Relaxed surfaces of In3GaBi4 (P-43m)

Miller indices refer to the conventional cell with roughly a = 6.4 Å. A slab's termination, or an adsorbate's site, needn't be the most stable one. Unless it was free, the lattice is the bulk crystal's, which may come from another functional.

A (210) slab (16 Bi, 4 Ga and 12 In atoms), relaxed in r2SCAN+rVV10 with the first 14 atoms held:
32
Lattice="6.3721 0 0 0 14.2485 0 0 0 26.3208" pbc="T T F"
In 3.186 0 10.908
In 0 7.124 10.908
Ga 3.186 7.124 10.908
Bi 1.335 2.253 11.274
Bi 5.037 9.608 11.736
In 3.186 4.275 12.332
Bi 5.037 13.19 12.929
Bi 1.335 6.296 13.391
In 0 1.425 13.757
Ga 3.186 1.425 13.757
In 3.186 8.549 13.757
Bi 1.335 10.802 14.123
Bi 5.037 3.909 14.585
In 3.186 12.824 15.182
Bi 5.494 9.89 7.216
In 4.195 6.901 7.466
Ga 2.696 12.683 8.233
Bi 4.582 0.437 8.331
Bi 1.215 7.894 8.311
In 6.308 12.374 8.492
In 3.304 9.847 9.267
Bi 4.747 4.907 9.896
Bi 1.582 11.701 10.891
Bi 1.495 0.784 16.217
Ga 3.851 9.557 16.152
In 2.67 3.487 16.278
Bi 5.951 6.945 16.285
In 0.481 9.782 16.733
Bi 4.68 11.772 17.608
In 3.459 7.199 17.821
Bi 1.354 5.277 18.196
Bi 2.614 9.891 18.832

A (210) slab (32 Bi, 8 Ga and 24 In atoms), relaxed in r2SCAN+rVV10 with the first 26 atoms held:
64
Lattice="6.3721 0 0 0 28.497 0 0 0 25.8588" pbc="T T F"
Bi 1.335 11.996 11.139
Bi 1.335 26.244 11.139
In 3.186 0 11.505
In 0 7.124 11.505
Ga 3.186 7.124 11.505
In 3.186 14.248 11.505
In 0 21.373 11.505
Ga 3.186 21.373 11.505
Bi 1.335 2.253 11.87
Bi 1.335 16.501 11.87
Bi 5.037 9.608 12.332
Bi 5.037 23.857 12.332
In 3.186 4.275 12.929
In 3.186 18.523 12.929
Bi 5.037 13.19 13.526
Bi 5.037 27.438 13.526
Bi 1.335 6.296 13.988
Bi 1.335 20.545 13.988
In 0 1.425 14.354
Ga 3.186 1.425 14.354
In 3.186 8.549 14.354
In 0 15.673 14.354
Ga 3.186 15.673 14.354
In 3.186 22.798 14.354
Bi 1.335 10.802 14.72
Bi 1.335 25.05 14.72
Bi 4.039 11.339 7.449
Bi 4.265 25.255 7.498
Bi 0.768 3.266 7.607
Bi 2.6 15.908 7.689
In 2.607 1.216 8.309
Ga 2.441 27.045 8.451
Ga 2.585 13.326 8.718
In 6.009 12.852 8.873
In 6.02 27.116 8.854
In 2.503 5.088 9.026
Bi 1.515 7.847 9.116
Bi 1.707 21.544 9.132
In 2.508 18.513 9.383
Bi 5.283 1.41 9.52
Bi 4.982 15.536 9.498
In 3.321 10.062 9.999
In 3.22 24.175 10.011
Bi 4.942 4.652 10.576
Bi 5.176 18.756 10.762
Bi 5.176 4.041 15.096
Bi 4.942 18.145 15.283
In 3.22 27.119 15.848
In 3.321 12.736 15.859
Bi 5.283 21.388 16.338
Bi 4.982 7.261 16.361
In 2.508 4.284 16.476
Bi 1.707 1.253 16.726
Bi 1.515 14.95 16.742
In 2.503 17.709 16.833
In 6.009 9.945 16.986
In 6.02 24.178 17.005
Ga 2.585 9.471 17.141
Ga 2.441 24.249 17.408
In 2.607 21.582 17.549
Bi 2.6 6.89 18.17
Bi 0.768 19.532 18.252
Bi 4.039 11.458 18.41
Bi 4.265 26.039 18.361

A (100) slab (16 Bi, 4 Ga and 12 In atoms), relaxed in r2SCAN+rVV10 with the first 10 atoms held:
32
Lattice="9.0115 0 0 0 9.0115 0 0 0 27.2042" pbc="T T F"
Bi 0 1.888 12.267
Bi 4.506 2.618 12.267
Bi 4.506 6.393 12.267
Bi 0 7.124 12.267
In 4.506 0 13.602
In 0 4.506 13.602
Bi 1.888 0 14.937
Bi 7.124 0 14.937
Bi 2.618 4.506 14.937
Bi 6.393 4.506 14.937
In 4.506 0 7.799
Bi 2.968 4.506 8.413
Bi 6.044 4.506 8.413
Bi 1.758 0 8.599
Bi 7.253 0 8.599
In 2.277 2.374 10.34
In 6.734 2.374 10.34
In 2.277 6.637 10.34
In 6.734 6.637 10.34
Ga 0 4.506 10.46
Ga 4.506 0 10.703
Ga 0 4.506 16.501
Ga 4.506 0 16.745
In 2.374 2.277 16.865
In 6.637 2.277 16.865
In 2.374 6.734 16.865
In 6.637 6.734 16.865
Bi 0 1.758 18.605
Bi 0 7.253 18.605
Bi 4.506 2.968 18.791
Bi 4.506 6.044 18.791
In 0 4.506 19.405

A (110) slab (12 Bi, 3 Ga and 9 In atoms), relaxed in r2SCAN+rVV10 with the first 8 atoms held:
24
Lattice="6.3721 0 0 0 9.0115 0 0 0 26.0897" pbc="T T F"
Bi 5.037 1.888 11.736
In 0 4.506 11.736
Ga 3.186 4.506 11.736
Bi 5.037 7.124 11.736
Bi 1.335 0 13.623
In 3.186 2.253 13.989
In 3.186 6.759 13.989
Bi 1.335 4.506 14.354
Bi 4.389 2.299 6.768
Bi 4.389 6.712 6.768
Ga 2.918 0 7.223
In 6.07 0 7.371
Bi 1.341 4.506 9.141
In 3.238 2.27 9.468
In 3.238 6.742 9.468
Bi 1.337 0 9.795
Ga 3.323 0 16.006
In 6.192 0 16.176
Bi 5.188 2.866 16.22
Bi 5.188 6.145 16.22
In 2.74 2.648 17.75
In 2.74 6.363 17.75
Bi 1.695 0 18.451
Bi 0.723 4.506 18.584

A (221) slab (20 Bi, 5 Ga and 15 In atoms), relaxed in r2SCAN+rVV10 with the first 13 atoms held:
40
Lattice="9.0115 0 0 4.5058 13.5173 0 0 0 24.9796" pbc="T T F"
Bi 2.618 3.247 10.933
Bi 6.393 3.247 10.933
In 9.012 4.506 11.378
Bi 9.012 12.645 11.478
Bi 4.506 12.401 12.167
In 2.253 0.751 12.44
In 6.759 0.751 12.44
Ga 9.012 7.51 12.44
Bi 6.393 9.255 13.057
Bi 11.63 9.255 13.057
In 9.012 10.513 13.502
Bi 4.506 5.135 13.602
Bi 9.012 4.891 14.291
Bi 9.012 0.592 7.416
Ga 4.506 8.657 8.115
Bi 6.826 10.229 8.241
Bi 11.197 10.229 8.241
Bi 9.012 12.928 8.191
In 2.493 1.44 8.646
In 6.519 1.44 8.646
In 4.506 11.749 9.269
Bi 9.012 6.635 9.423
Bi 4.506 6.323 9.634
Ga 9.012 1.488 10.391
In 6.683 8.205 10.353
In 11.34 8.205 10.353
Ga 9.012 13.504 14.395
In 2.295 6.765 14.612
In 6.717 6.765 14.612
Bi 2.035 1.534 15.342
Bi 6.976 1.534 15.342
Bi 4.506 10.99 15.507
In 4.506 3.075 15.718
In 6.982 12.285 16.282
In 11.041 12.285 16.282
Bi 9.012 10.259 16.597
Ga 4.506 5.526 16.973
In 4.506 8.675 17.228
Bi 6.837 6.997 17.526
Bi 11.186 6.997 17.526

A (310) slab (24 Bi, 6 Ga and 18 In atoms), relaxed in r2SCAN+rVV10 with the first 18 atoms held:
48
Lattice="6.3721 0 0 0 20.1504 0 0 0 26.0328" pbc="T T F"
Bi 1.335 16.964 10.743
Bi 5.037 3.703 11.26
In 3.186 9.068 11.423
In 3.186 19.143 11.423
Bi 5.037 14.432 11.587
Bi 1.335 1.171 12.104
In 0 6.045 12.431
Ga 3.186 6.045 12.431
Bi 1.335 10.919 12.758
Bi 5.037 17.809 13.275
In 3.186 3.023 13.438
In 3.186 13.098 13.438
Bi 5.037 8.387 13.602
Bi 1.335 15.276 14.119
In 0 0 14.446
Ga 3.186 0 14.446
Bi 1.335 4.874 14.773
Bi 5.037 11.764 15.29
Bi 5.307 15.722 7.207
Bi 5.945 5.684 7.699
Bi 1.148 13.573 7.865
In 1.734 0.514 8.054
In 1.277 10.023 8.17
Ga 3.063 18.053 8.339
In 6.35 18.186 8.429
Bi 1.123 3.362 8.973
Bi 4.462 10.274 9.045
In 3.439 5.226 9.232
Bi 4.642 0.375 9.308
In 3.231 15.169 9.287
Bi 1.218 7.189 9.858
In 0.054 12.219 10.307
Ga 3.052 12.326 10.435
In 3.128 7.142 15.506
In 3.25 17.082 15.5
Bi 1.098 9.384 15.692
Bi 4.948 2.25 15.757
Ga 3.163 13.966 16.078
In 0.032 14.088 16.522
Bi 1.367 18.975 16.768
In 2.439 1.536 17.131
In 3.116 10.999 17.394
Bi 0.613 3.846 17.564
In 0.337 7.498 17.917
Bi 4.333 15.701 17.985
Bi 4.174 6.119 18.103
Ga 2.812 8.515 18.455
Bi 2.146 13.556 18.679

A (211) slab (16 Bi, 4 Ga and 12 In atoms), relaxed in r2SCAN+rVV10 with the first 12 atoms held:
32
Lattice="9.0115 0 0 0 11.0368 0 0 0 25.2874" pbc="T T F"
In 2.253 7.358 11.554
In 6.759 7.358 11.554
Bi 2.618 10.266 11.765
Bi 6.393 10.266 11.765
Bi 0 2.908 12.433
In 0 0 12.855
Bi 4.506 2.312 12.855
Ga 4.506 5.518 12.855
In 2.253 3.679 14.155
In 6.759 3.679 14.155
Bi 1.888 6.587 14.366
Bi 7.124 6.587 14.366
Bi 4.506 10.358 7.262
Bi 0 9.176 7.752
Ga 4.506 1.887 8.048
In 2.126 10.983 8.926
In 6.886 10.983 8.926
Bi 1.575 2.818 9.223
Bi 7.436 2.818 9.223
Bi 0 6.656 9.631
Bi 4.506 6.491 9.882
In 4.506 3.583 10.196
Ga 0 9.343 10.585
Bi 4.506 10.275 14.827
In 4.506 7.394 15.446
Ga 0 2.257 15.459
Bi 0 10.339 15.737
In 2.53 0.673 16.354
In 6.482 0.673 16.354
In 0 4.914 16.718
Bi 2.972 3.391 17.135
Bi 6.039 3.391 17.135

A (411) slab (28 Bi, 7 Ga and 21 In atoms), relaxed in r2SCAN+rVV10 with the first 29 atoms held:
56
Lattice="9.0115 0 0 0 19.1163 0 0 0 27.5916" pbc="T T F"
In 4.506 2.124 11.35
Ga 4.506 11.682 11.35
Bi 2.618 16.547 11.594
Bi 6.393 16.547 11.594
Bi 4.506 5.037 11.736
Bi 0 4.349 11.979
In 2.253 9.558 12.101
In 6.759 9.558 12.101
Ga 0 7.434 12.852
In 0 16.992 12.852
Bi 1.888 12.299 13.095
Bi 7.124 12.299 13.095
Bi 0 0.789 13.238
Bi 4.506 0.101 13.481
In 2.253 5.31 13.603
In 6.759 5.31 13.603
Ga 4.506 3.186 14.354
In 4.506 12.744 14.354
Bi 2.618 8.051 14.597
Bi 6.393 8.051 14.597
Bi 4.506 15.658 14.74
Bi 0 14.969 14.983
In 2.253 1.062 15.105
In 6.759 1.062 15.105
In 0 8.496 15.856
Ga 0 18.054 15.856
Bi 1.888 3.803 16.099
Bi 7.124 3.803 16.099
Bi 0 11.409 16.242
Bi 4.506 16.555 7.493
Bi 0 16.614 7.669
Ga 4.506 1.418 8.5
Bi 4.506 13.666 8.485
In 2.34 17.91 8.999
In 6.671 17.91 8.999
Bi 0 12.501 9.215
Bi 2.068 1.693 9.541
Bi 6.943 1.693 9.541
Bi 4.506 9.193 10.237
Bi 0 9.486 10.185
Ga 0 15.646 10.203
In 2.377 13.762 10.536
In 6.635 13.762 10.536
In 2.212 15.978 16.658
In 6.8 15.978 16.658
Bi 4.506 11.225 16.949
In 4.506 2.824 17.431
Ga 4.506 14.197 17.379
Bi 2.911 18.77 17.668
Bi 6.101 18.77 17.668
In 2.046 12.434 17.969
In 6.965 12.434 17.969
In 0 17.892 18.817
Bi 1.541 14.863 19.449
Bi 7.47 14.863 19.449
In 4.506 16.346 19.38

A (311) slab (24 Bi, 6 Ga and 18 In atoms), relaxed in r2SCAN+rVV10 with the first 17 atoms held:
48
Lattice="9.0115 0 0 4.5058 14.9439 0 0 0 26.7015" pbc="T T F"
Bi 9.012 4.994 11.475
Bi 7.124 13.016 11.786
Bi 10.899 13.016 11.786
Ga 9.012 8.151 12.033
In 2.253 6.113 12.994
In 6.759 6.113 12.994
In 4.506 13.585 12.994
Bi 9.012 1.579 13.085
Bi 4.506 0.918 13.396
Bi 6.393 8.941 13.708
Bi 11.63 8.941 13.708
Ga 4.506 4.076 13.954
In 2.253 2.038 14.915
In 6.759 2.038 14.915
In 9.012 9.51 14.915
Bi 9.012 12.447 15.006
Bi 4.506 11.786 15.318
Bi 9.012 13.636 7.319
Bi 4.506 13.767 7.5
Ga 4.506 1.412 7.938
In 4.506 10.912 7.862
Bi 9.012 10.002 8.952
Bi 2.153 2.355 9.156
Bi 6.858 2.355 9.156
In 6.896 14.382 9.215
In 11.127 14.382 9.215
In 9.012 7.1 9.377
Bi 4.506 8.712 9.687
Ga 4.506 12.447 10.325
In 4.506 2.455 10.944
In 6.803 10.151 10.954
In 11.22 10.151 10.954
Bi 4.506 5.441 11.264
Bi 1.798 4.86 15.669
Bi 7.213 4.86 15.669
Ga 9.012 0.037 15.826
In 4.506 5.523 16.54
Bi 4.506 8.424 16.581
In 6.713 13.004 16.905
In 11.31 13.004 16.905
Bi 9.012 7.909 17.426
Bi 2.944 0.854 17.535
Bi 6.068 0.854 17.535
Ga 9.012 11.096 17.623
In 6.617 9.403 18.316
In 11.406 9.403 18.316
Bi 6.035 11.892 19.622
Bi 11.988 11.892 19.622
